Relaxed point defects in SiSr23O24 (Cm)

Each is one defect in a periodic cell, named by the atoms that it adds and removes. Nearby atoms may have rearranged, and its site needn't be the most stable one. Unless it was free, the lattice is the bulk crystal's, which may come from another functional.

One Sr vacancy (O72Si3Sr68), relaxed in r2SCAN:
143
Lattice="-10.291 0 -0.1121 15.4365 10.9642 0.1681 -0.4675 0 -22.0018" pbc="T T T"
O 1.651 3.755 -21.973
O -3.464 3.463 -21.866
O 6.796 7.21 -21.917
O 1.681 7.501 -21.81
O -8.385 0 -21.736
Si -5.088 3.105 -21.633
Si 10.349 7.859 -21.465
Si -10.141 0 -21.387
O -0.654 6.572 -20.892
O 4.491 4.393 -20.835
O -5.23 1.916 -20.406
Sr -2.61 1.657 -20.272
Sr -2.934 5.52 -20.262
O -0.023 1.358 -20.165
Sr 2.337 2.094 -20.237
Sr 2.212 5.444 -20.206
Sr 7.483 8.87 -20.181
O 10.207 9.048 -20.238
Sr 2.536 9.307 -20.216
O 5.123 9.606 -20.109
Sr -5.346 0 -18.392
O -2.753 0 -18.389
O -2.802 3.615 -18.385
Sr -5.358 3.665 -18.399
O -7.806 0 -18.348
O 2.324 3.668 -18.293
Sr -0.212 7.299 -18.343
O 2.344 7.349 -18.328
Sr -10.345 0 -18.226
O 7.469 7.296 -18.237
Sr -0.25 3.566 -18.145
Sr 4.895 7.398 -18.089
O -5.339 1.824 -16.643
O -0.22 5.465 -16.56
Sr -7.873 1.828 -16.536
Sr -2.805 1.815 -16.497
Sr -2.793 5.479 -16.512
Sr 2.353 5.486 -16.456
O 4.925 5.499 -16.504
O 10.097 9.14 -16.475
O -0.197 1.831 -16.439
Sr 2.341 9.15 -16.441
O 4.949 9.133 -16.383
Sr 7.564 9.137 -16.368
Sr -10.492 0 -14.681
O -7.91 0 -14.746
Sr -5.347 0 -14.673
O -2.787 0 -14.705
Sr -5.347 3.666 -14.688
O -2.78 3.652 -14.714
O 2.366 7.313 -14.658
Sr -0.202 3.646 -14.588
O 2.379 3.664 -14.647
Sr -0.201 7.298 -14.632
O 7.525 7.3 -14.591
Sr 4.944 7.318 -14.532
Sr -7.912 1.826 -12.858
O -5.346 1.83 -12.931
O -0.198 5.488 -12.861
Sr -2.78 1.826 -12.81
O -0.2 1.83 -12.832
Sr -2.772 5.482 -12.821
Sr 2.373 5.482 -12.765
O 4.948 5.476 -12.805
Sr 2.365 9.138 -12.754
O 4.945 9.134 -12.776
O 10.09 9.134 -12.763
Sr 7.524 9.138 -12.69
O -7.915 0 -11.079
Sr -10.489 0 -11.041
Sr -5.344 0 -10.988
O -2.772 0 -11.032
Sr -0.198 3.645 -10.951
Sr -5.344 3.655 -11.019
O -2.774 3.652 -11.041
O 2.379 3.653 -10.981
Sr -0.199 7.309 -10.963
O 2.372 7.313 -10.985
Sr 4.948 7.319 -10.895
O 7.524 7.311 -10.925
O -5.343 1.825 -9.256
Sr -7.902 1.822 -9.174
O -0.195 1.826 -9.18
O -0.196 5.463 -9.216
O 4.949 5.501 -9.16
Sr -2.783 1.823 -9.129
Sr 2.376 5.482 -9.11
Sr 7.521 5.482 -9.054
O 4.95 9.139 -9.124
O 10.094 9.139 -9.088
Sr 7.535 9.142 -9.005
Sr 12.654 9.141 -8.961
O -7.889 0 -7.374
O -2.748 3.668 -7.366
O -2.788 0 -7.34
Sr -0.192 0 -7.256
Sr -0.194 3.62 -7.317
O 2.36 3.666 -7.303
Sr 4.948 3.677 -7.264
O 2.398 7.297 -7.31
Sr 4.951 7.345 -7.261
Sr -5.342 0 -7.243
O 7.506 7.298 -7.247
Sr 10.093 7.287 -7.208
O -5.342 1.979 -5.669
O -0.197 5.508 -5.55
Sr -7.816 1.774 -5.464
O -0.184 1.794 -5.534
Sr 2.375 5.482 -5.488
O 4.949 5.457 -5.494
O 10.095 8.986 -5.501
O 4.962 9.17 -5.478
Sr -2.86 1.775 -5.443
Sr 7.52 5.482 -5.432
Sr 7.62 9.19 -5.295
Sr 12.576 9.19 -5.275
Sr -0.211 3.669 -3.816
Sr 4.934 7.296 -3.76
O -2.817 3.631 -3.673
O -2.619 0 -3.59
Sr -0.171 0 -3.602
O 2.424 3.616 -3.586
O 2.328 7.333 -3.617
O -8.041 0 -3.532
Sr 4.965 3.628 -3.535
O 7.569 7.349 -3.53
Sr 10.111 7.336 -3.479
O -0.208 5.384 -2.095
O -0.221 2.138 -1.972
O 4.938 5.58 -2.039
Sr -2.599 1.756 -1.879
Sr 2.38 5.436 -1.896
O 4.924 8.826 -1.916
Sr 7.525 5.528 -1.84
Sr 2.181 1.862 -1.741
Sr 7.327 9.103 -1.685
Sr 12.838 9.208 -1.711
O -5.185 2.367 -0.986
O 10.251 8.597 -0.818
Sr -0.162 3.906 -0.249
Sr 4.984 7.058 -0.192
Sr -5.18 0 -0.138
O -2.882 0 -0.034
